Relaxed structures: Fm-3m Cs2SnCl6(110) on Fd-3m Bi2Sn2O7(110)

1 cell of Cs2SnCl6(110) on 1 of Bi2Sn2O7(110), with [1-10] along [1-10]; the film is strained by +3.1% and +3.1% in the plane and −1.4% along its normal. The learned potential PET-MAD placed the film on the substrate, for up to three pairs of terminations. DFT then relaxed up to 6 Å on each side of the interface, with the rest of the substrate held and the rest of the film rigid, and the same atoms of each slab alone.

The interface (20 Bi, 30 Cl, 10 Cs, 70 O and 25 Sn atoms), relaxed in r2SCAN+rVV10:
155
Lattice="7.5026 0 0 0 10.6103 0 0 0 51.2" pbc="T T F"
O 1.162 7.92 6.879
O 5.667 8.4 6.949
Bi 3.982 9.717 7.265
Sn 7.355 9.354 7.431
O 1.327 0.117 7.629
O 5.915 0.245 7.692
Bi 1.624 6.994 8.703
O 3.705 0.93 8.824
O 3.426 8.52 8.938
Sn 1.729 1.243 9.233
O 4.085 4.672 9.155
Sn 5.66 1.369 9.344
O 7.471 2.264 9.252
O 7.377 5.555 9.299
O 0.13 8.498 9.264
Bi 5.396 6.329 9.378
O 2.171 2.694 10.63
O 5.955 10.568 10.738
O 1.603 10.588 10.802
O 5.252 2.572 10.877
Sn 3.759 3.959 11.038
Bi 0.252 4.082 10.968
Sn 7.491 9.263 11.149
Bi 3.635 9.12 11.169
O 5.225 5.378 11.418
O 2.199 5.226 11.483
O 1.601 8.015 11.491
O 5.96 7.955 11.458
O 3.751 0 12.977
Bi 1.876 1.326 12.977
Bi 5.627 1.326 12.977
O 0 2.653 12.977
O 3.751 3.116 12.977
O 0 5.769 12.977
Sn 1.876 6.631 12.977
Sn 5.627 6.631 12.977
O 3.751 7.494 12.977
O 0 10.147 12.977
O 2.203 5.305 14.525
O 5.299 5.305 14.525
O 1.548 7.958 14.525
O 5.955 7.958 14.525
Bi 0 3.979 14.853
Sn 3.751 3.979 14.853
Sn 0 9.284 14.853
Bi 3.751 9.284 14.853
O 1.548 0 15.18
O 5.955 0 15.18
O 2.203 2.653 15.18
O 5.299 2.653 15.18
O 3.751 0.463 16.728
Sn 1.876 1.326 16.728
Sn 5.627 1.326 16.728
O 0 2.189 16.728
O 3.751 4.842 16.728
O 0 5.305 16.728
Bi 1.876 6.631 16.728
Bi 5.627 6.631 16.728
O 3.751 7.958 16.728
O 0 8.421 16.728
O 1.548 0 18.276
O 5.955 0 18.276
O 2.203 2.653 18.276
O 5.299 2.653 18.276
Bi 0 3.979 18.604
Sn 3.751 3.979 18.604
Sn 0 9.284 18.604
Bi 3.751 9.284 18.604
O 2.203 5.305 18.932
O 5.299 5.305 18.932
O 1.548 7.958 18.932
O 5.955 7.958 18.932
Bi 5.8 1.142 20.425
O 0.017 5.765 20.406
Bi 2.039 1.588 20.524
O 0.035 2.575 20.467
Sn 1.848 6.605 20.465
Sn 5.663 6.607 20.471
O 3.753 7.434 20.508
O 7.373 10.168 20.459
O 3.774 10.518 20.518
O 3.594 3.266 20.566
O 1.564 8.118 21.812
O 5.342 5.193 21.934
O 5.992 7.96 21.954
O 2.236 5.508 22.201
Bi 3.54 9.101 22.231
Sn 7.484 9.308 22.308
Sn 3.739 4.079 22.509
O 6.007 0.075 22.706
Bi 7.196 3.924 22.66
O 1.61 10.576 22.687
O 2.28 2.676 22.796
O 5.271 2.793 23.059
O 0.019 8.366 24.09
Sn 1.849 1.293 24.196
Sn 5.681 1.228 24.331
O 0.013 2.138 24.251
O 3.76 5.07 24.308
O 7.287 5.335 24.3
Bi 2.026 6.301 24.327
Bi 5.716 6.804 24.29
O 3.323 8.177 24.449
O 3.747 0.72 24.633
O 1.46 10.587 25.7
O 6.108 0.027 25.885
Sn 7.41 9.133 25.92
Bi 3.232 9.378 26.205
O 6.019 7.724 26.255
Cl 1.92 3.347 26.419
Cl 5.486 3.35 26.466
O 1.463 8.231 26.78
Cl 3.665 5.962 27.932
Sn 3.698 3.548 28.129
Cs 7.449 6.096 28.272
Cl 3.672 1.105 28.416
Cs 7.434 1.219 28.426
Cl 1.976 3.673 29.898
Cl 5.389 3.677 29.923
Cl 1.679 8.985 30.115
Cl 5.719 8.976 30.071
Cs 3.683 6.348 31.762
Cl 7.428 6.505 31.838
Sn 7.437 8.964 31.83
Cl 7.427 0.819 31.884
Cs 3.682 0.969 31.893
Cl 1.677 8.957 33.551
Cl 5.691 8.964 33.553
Cl 1.94 3.657 33.694
Cl 5.428 3.651 33.696
Cs 7.437 1.03 35.418
Cl 3.678 1.187 35.419
Sn 3.684 3.654 35.417
Cl 3.692 6.122 35.416
Cs 7.434 6.28 35.417
Cl 1.94 3.659 37.141
Cl 5.428 3.652 37.139
Cl 1.677 8.956 37.283
Cl 5.691 8.963 37.282
Cl 7.44 0.811 39.002
Cs 3.684 0.98 39.007
Cs 3.689 6.33 39.007
Cl 7.424 6.503 39.002
Sn 7.435 8.961 39.009
Cl 5.403 3.646 40.836
Cl 1.96 3.654 40.837
Cl 1.651 8.953 40.765
Cl 5.712 8.966 40.762
Cs 7.441 1.199 42.536
Cs 7.433 6.107 42.527
Cl 3.67 1.194 42.568
Sn 3.68 3.65 42.623
Cl 3.688 6.107 42.563
Cl 5.453 3.646 44.275
Cl 1.908 3.659 44.277

The strained slab of Fm-3m Cs2SnCl6(110) alone (30 Cl, 10 Cs and 5 Sn atoms), relaxed in r2SCAN+rVV10:
45
Lattice="7.5026 0 0 0 10.6103 0 0 0 30.72" pbc="T T F"
Cl 1.909 3.666 6.5
Cl 5.454 3.655 6.5
Cl 3.673 1.204 8.209
Cs 7.439 1.211 8.243
Sn 3.682 3.659 8.155
Cl 3.687 6.113 8.212
Cs 7.437 6.109 8.248
Cl 1.961 3.662 9.94
Cl 5.404 3.656 9.939
Cl 1.653 8.96 10.011
Cl 5.713 8.975 10.015
Cl 7.442 0.816 11.776
Cs 3.688 0.984 11.774
Cs 3.69 6.342 11.771
Cl 7.425 6.508 11.775
Sn 7.437 8.967 11.769
Cl 1.679 8.963 13.494
Cl 5.693 8.97 13.496
Cl 1.942 3.664 13.637
Cl 5.43 3.657 13.639
Cs 7.439 1.036 15.361
Cl 3.68 1.193 15.362
Sn 3.685 3.661 15.36
Cl 3.694 6.128 15.359
Cs 7.436 6.286 15.36
Cl 1.942 3.665 17.084
Cl 5.43 3.658 17.082
Cl 1.679 8.962 17.226
Cl 5.693 8.969 17.225
Cl 7.442 0.818 18.945
Cl 7.426 6.509 18.945
Cs 3.685 0.986 18.95
Cs 3.691 6.336 18.95
Sn 7.437 8.968 18.952
Cl 1.653 8.959 20.708
Cl 5.714 8.972 20.705
Cl 1.962 3.66 20.78
Cl 5.405 3.652 20.779
Cl 3.672 1.2 22.512
Cs 7.443 1.206 22.479
Cl 3.69 6.113 22.506
Cs 7.435 6.114 22.47
Sn 3.682 3.656 22.566
Cl 1.91 3.666 24.22
Cl 5.455 3.652 24.218
